Relaxed structures: Cc Cu2GeSe3(010) on Pnma CaTiO3(001)

2 cells of Cu2GeSe3(010) on 2 of CaTiO3(001), with [101] along [010]; the film is strained by −1.3% and −3.1% in the plane and +1.7% along its normal. The learned potential PET-MAD placed the film on the substrate, for up to three pairs of terminations. DFT then relaxed up to 6 Å on each side of the interface, with the rest of the substrate held and the rest of the film rigid, and the same atoms of each slab alone.

The interface (28 Ca, 32 Cu, 16 Ge, 84 O, 48 Se and 28 Ti atoms), relaxed in r2SCAN+rVV10:
236
Lattice="0 7.62 0 -10.8882 0 0 0 0 56" pbc="T T F"
O -9.116 0.066 7.024
O -3.672 0.066 7.024
O -9.116 3.748 7.024
O -3.672 3.748 7.024
O -5.629 5.718 7.498
O -0.185 5.718 7.498
Ca -8.003 5.718 7.723
Ca -2.559 5.718 7.723
Ca -7.963 1.909 7.934
Ca -2.519 1.909 7.934
Ti -10.604 7.574 7.949
Ti -5.16 7.574 7.949
O -5.611 1.907 7.962
O -0.167 1.907 7.962
Ti -10.605 3.86 7.951
Ti -5.161 3.86 7.951
O -7.079 4.017 9.031
O -1.635 4.017 9.031
O -7.079 7.417 9.031
O -1.635 7.417 9.031
O -9.838 4.062 9.579
O -4.394 4.062 9.579
O -9.837 7.368 9.577
O -4.393 7.368 9.577
O -8.315 1.905 10.209
O -2.871 1.905 10.209
Ti -8.095 0.005 10.585
Ti -2.651 0.005 10.585
Ti -8.095 3.811 10.586
Ti -2.651 3.811 10.586
Ca -5.654 5.717 10.602
Ca -0.21 5.717 10.602
Ca -10.644 1.906 10.66
Ca -5.2 1.906 10.66
O -8.051 5.715 11
O -2.607 5.715 11
O -6.59 0.312 11.734
O -1.146 0.312 11.734
O -6.591 3.498 11.734
O -1.147 3.498 11.734
O -9.309 0.304 12.17
O -3.865 0.304 12.17
O -9.309 3.506 12.17
O -3.865 3.506 12.17
O -10.789 5.715 12.884
O -5.345 5.715 12.884
Ca -7.941 1.905 13.249
Ca -2.497 1.905 13.249
Ti -5.444 0 13.292
Ti 0 0 13.292
Ti -5.444 3.81 13.292
Ti 0 3.81 13.292
Ca -8.391 5.715 13.336
Ca -2.947 5.715 13.336
O -5.543 1.905 13.701
O -0.099 1.905 13.701
O -7.024 4.114 14.415
O -1.579 4.114 14.415
O -7.024 7.316 14.415
O -1.579 7.316 14.415
O -9.746 4.114 14.852
O -4.302 4.114 14.852
O -9.746 7.316 14.852
O -4.302 7.316 14.852
O -8.265 1.905 15.566
O -2.821 1.905 15.566
Ca -5.669 5.715 15.93
Ca -0.225 5.715 15.93
Ti -8.166 0 15.974
Ti -2.722 0 15.974
Ca -10.663 1.905 16.018
Ca -5.219 1.905 16.018
Ti -8.166 3.81 15.974
Ti -2.722 3.81 15.974
O -8.067 5.715 16.382
O -2.623 5.715 16.382
O -6.587 0.304 17.096
O -1.143 0.304 17.096
O -6.587 3.506 17.096
O -1.143 3.506 17.096
O -9.309 0.304 17.533
O -3.865 0.304 17.533
O -9.309 3.506 17.533
O -3.865 3.506 17.533
O -10.789 5.715 18.247
O -5.345 5.715 18.247
Ca -7.941 1.905 18.611
Ca -2.497 1.905 18.611
Ti -5.444 0 18.655
Ti 0 0 18.655
Ti -5.444 3.81 18.655
Ti 0 3.81 18.655
Ca -8.391 5.715 18.699
Ca -2.947 5.715 18.699
O -5.543 1.905 19.063
O -0.099 1.905 19.063
O -7.035 4.096 19.742
O -1.59 7.331 19.747
O -1.576 4.098 19.759
O -7.02 7.332 19.754
O -9.738 4.083 20.248
O -4.301 4.089 20.25
O -9.748 7.345 20.25
O -4.292 7.34 20.248
O -8.233 1.906 20.992
O -2.801 1.901 20.993
Ti -8.164 3.817 21.313
Ti -2.764 3.829 21.347
Ca -5.673 5.718 21.265
Ca -0.229 5.709 21.263
Ti -8.205 7.599 21.345
Ti -2.723 7.611 21.315
Ca -10.651 1.898 21.355
Ca -5.22 1.91 21.362
O -8.044 5.71 21.659
O -2.59 5.718 21.675
O -1.007 0.188 22.332
O -6.448 3.645 22.323
O -6.447 0.153 22.352
O -1.008 3.625 22.364
O -9.082 0.202 23.013
O -3.689 0.198 23.026
O -9.128 3.611 23.021
O -3.645 3.601 23.014
O -10.674 5.696 23.632
O -5.226 5.729 23.653
Ti -5.46 0.03 23.858
Ti -5.516 3.819 23.922
Ti -0.009 3.777 23.86
Ti -0.065 7.603 23.921
O -5.462 1.887 24.034
Ca -8.185 5.696 23.978
Ca -2.752 5.729 23.995
O -10.866 1.919 24.064
Ca -7.934 1.934 24.113
Ca -2.455 1.871 24.071
O -6.924 3.956 24.986
O -1.472 7.463 24.985
O -1.439 3.961 25.159
O -6.89 7.468 25.16
Se -9.123 1.797 26.732
Se -3.688 1.989 26.664
Se -3.809 5.631 26.715
Se -9.27 5.776 26.665
Cu -7.878 3.837 26.772
Ge -2.248 3.858 26.812
Ge -7.694 7.533 26.818
Cu -2.431 7.585 26.767
Cu -10.417 1.831 28.738
Cu -4.939 1.926 28.677
Se -6.41 3.77 28.658
Se -0.827 3.803 28.686
Cu -10.402 5.747 28.744
Se -6.265 7.599 28.685
Se -0.97 7.589 28.661
Cu -4.98 5.631 28.796
Ge -2.252 0.097 30.62
Cu -2.171 3.711 30.63
Ge -7.692 3.9 30.619
Cu -7.612 7.549 30.627
Se -9.036 1.843 30.676
Se -3.711 1.93 30.689
Se -3.573 5.644 30.69
Se -9.131 5.75 30.707
Cu -4.925 1.814 32.694
Ge -10.406 1.977 32.722
Se -6.324 3.754 32.684
Se -0.98 3.8 32.69
Cu -10.369 5.624 32.694
Ge -4.962 5.787 32.722
Se -6.424 7.61 32.69
Se -0.879 7.564 32.684
Cu -7.686 3.787 34.639
Cu -2.242 7.597 34.639
Se -9.068 1.883 34.663
Se -3.625 1.881 34.677
Cu -2.244 3.785 34.702
Se -9.069 5.691 34.677
Se -3.623 5.692 34.663
Cu -7.689 7.595 34.702
Cu -10.37 1.817 36.646
Ge -4.961 1.978 36.619
Cu -4.926 5.627 36.646
Ge -10.405 5.788 36.619
Se -6.423 3.801 36.652
Se -0.881 3.755 36.657
Se -6.325 7.565 36.657
Se -0.979 7.611 36.652
Ge -7.684 0.072 38.711
Se -3.602 1.849 38.672
Se -9.146 1.895 38.679
Cu -7.647 3.719 38.683
Ge -2.24 3.882 38.711
Se -9.046 5.659 38.672
Se -3.702 5.705 38.679
Cu -2.203 7.529 38.683
Cu -4.964 1.882 40.627
Cu -10.409 5.692 40.627
Cu -10.411 1.88 40.69
Se -6.347 3.786 40.666
Se -0.901 3.787 40.652
Cu -4.967 5.69 40.69
Se -6.346 7.597 40.652
Se -0.903 7.596 40.666
Ge -2.239 0.073 42.608
Se -9.047 1.85 42.645
Se -3.701 1.896 42.641
Cu -2.204 3.722 42.635
Ge -7.683 3.883 42.608
Se -9.146 5.706 42.641
Se -3.603 5.66 42.645
Cu -7.648 7.532 42.635
Cu -4.936 1.796 44.652
Ge -10.381 1.98 44.7
Se -6.328 3.765 44.668
Se -0.995 3.78 44.678
Cu -10.38 5.606 44.652
Ge -4.937 5.789 44.7
Se -6.439 7.59 44.678
Se -0.884 7.575 44.668
Se -9.029 1.878 46.611
Se -3.585 5.688 46.611
Cu -2.183 0.029 46.714
Se -3.64 1.932 46.652
Cu -7.627 3.839 46.714
Se -9.084 5.742 46.652
Cu -2.075 3.778 46.822
Cu -7.519 7.588 46.822
Cu -0.059 1.889 47.947
Cu -5.503 5.699 47.947
Ge -5.447 1.867 48.131
Ge -0.002 5.677 48.131
Se -6.502 3.779 48.845
Se -1.058 7.589 48.845
Se -0.988 3.78 48.966
Se -6.432 7.59 48.966

The strained slab of Cc Cu2GeSe3(010) alone (32 Cu, 16 Ge and 48 Se atoms), relaxed in r2SCAN+rVV10:
96
Lattice="0 7.62 0 -10.8882 0 0 0 0 35.84" pbc="T T F"
Se -3.714 1.82 6.625
Se -9.159 5.635 6.628
Se -9.225 1.854 6.739
Se -3.782 5.66 6.739
Ge -2.757 3.733 7.501
Ge -8.198 7.548 7.499
Cu -8.221 3.755 7.607
Cu -2.777 7.561 7.607
Cu -4.8 1.889 8.745
Cu -10.246 5.696 8.747
Se -6.347 0.018 8.932
Cu -10.365 1.903 8.851
Se -0.904 3.824 8.932
Cu -4.921 5.716 8.851
Se -6.319 3.765 8.969
Se -0.875 7.573 8.969
Ge -2.22 0.065 10.893
Se -9.05 1.844 10.903
Se -3.72 1.872 10.899
Cu -2.215 3.703 10.924
Ge -7.664 3.874 10.893
Se -9.164 5.682 10.899
Se -3.606 5.654 10.903
Cu -7.659 7.513 10.923
Cu -4.921 1.798 12.948
Se -6.319 3.739 12.938
Se -0.975 3.784 12.944
Cu -10.365 5.608 12.948
Se -0.875 7.548 12.938
Se -6.419 7.594 12.944
Ge -10.401 1.961 12.977
Ge -4.957 5.771 12.977
Se -9.063 1.867 14.918
Se -3.621 1.865 14.931
Cu -7.682 3.771 14.893
Se -9.065 5.675 14.931
Se -3.619 5.677 14.918
Cu -2.238 7.581 14.893
Cu -2.24 3.769 14.956
Cu -7.684 7.579 14.956
Cu -10.366 1.801 16.9
Ge -4.957 1.962 16.873
Se -0.876 3.739 16.911
Se -6.419 3.785 16.906
Cu -4.922 5.611 16.9
Ge -10.401 5.772 16.873
Se -6.321 7.549 16.911
Se -0.975 7.595 16.906
Se -3.597 1.833 18.927
Se -9.141 1.879 18.933
Cu -7.643 3.703 18.937
Se -9.041 5.644 18.927
Se -3.697 5.689 18.933
Cu -2.199 7.513 18.937
Ge -7.679 0.056 18.966
Ge -2.235 3.866 18.966
Cu -10.406 1.864 20.945
Cu -4.96 1.866 20.882
Se -6.343 3.77 20.92
Se -0.897 3.772 20.906
Cu -10.404 5.676 20.882
Cu -4.962 5.674 20.945
Se -6.341 7.582 20.906
Se -0.899 7.58 20.92
Ge -2.235 0.057 22.862
Se -9.043 1.834 22.9
Se -3.697 1.88 22.895
Cu -2.2 3.706 22.889
Ge -7.679 3.867 22.862
Se -3.598 5.644 22.9
Se -9.141 5.69 22.895
Cu -7.644 7.516 22.889
Cu -4.932 1.781 24.906
Se -6.324 3.749 24.922
Se -0.99 3.764 24.932
Cu -10.376 5.59 24.906
Se -6.435 7.574 24.932
Se -0.88 7.559 24.922
Ge -10.377 1.964 24.955
Ge -4.933 5.774 24.955
Se -9.025 1.863 26.865
Se -3.636 1.916 26.906
Se -9.08 5.726 26.906
Se -3.581 5.673 26.865
Cu -2.179 0.013 26.969
Cu -7.623 3.823 26.969
Cu -2.07 3.762 27.077
Cu -7.515 7.572 27.077
Cu -0.054 1.873 28.201
Cu -5.498 5.683 28.201
Ge -5.442 1.851 28.385
Ge -10.886 5.661 28.385
Se -6.498 3.763 29.099
Se -1.054 7.573 29.099
Se -0.984 3.764 29.221
Se -6.428 7.574 29.221
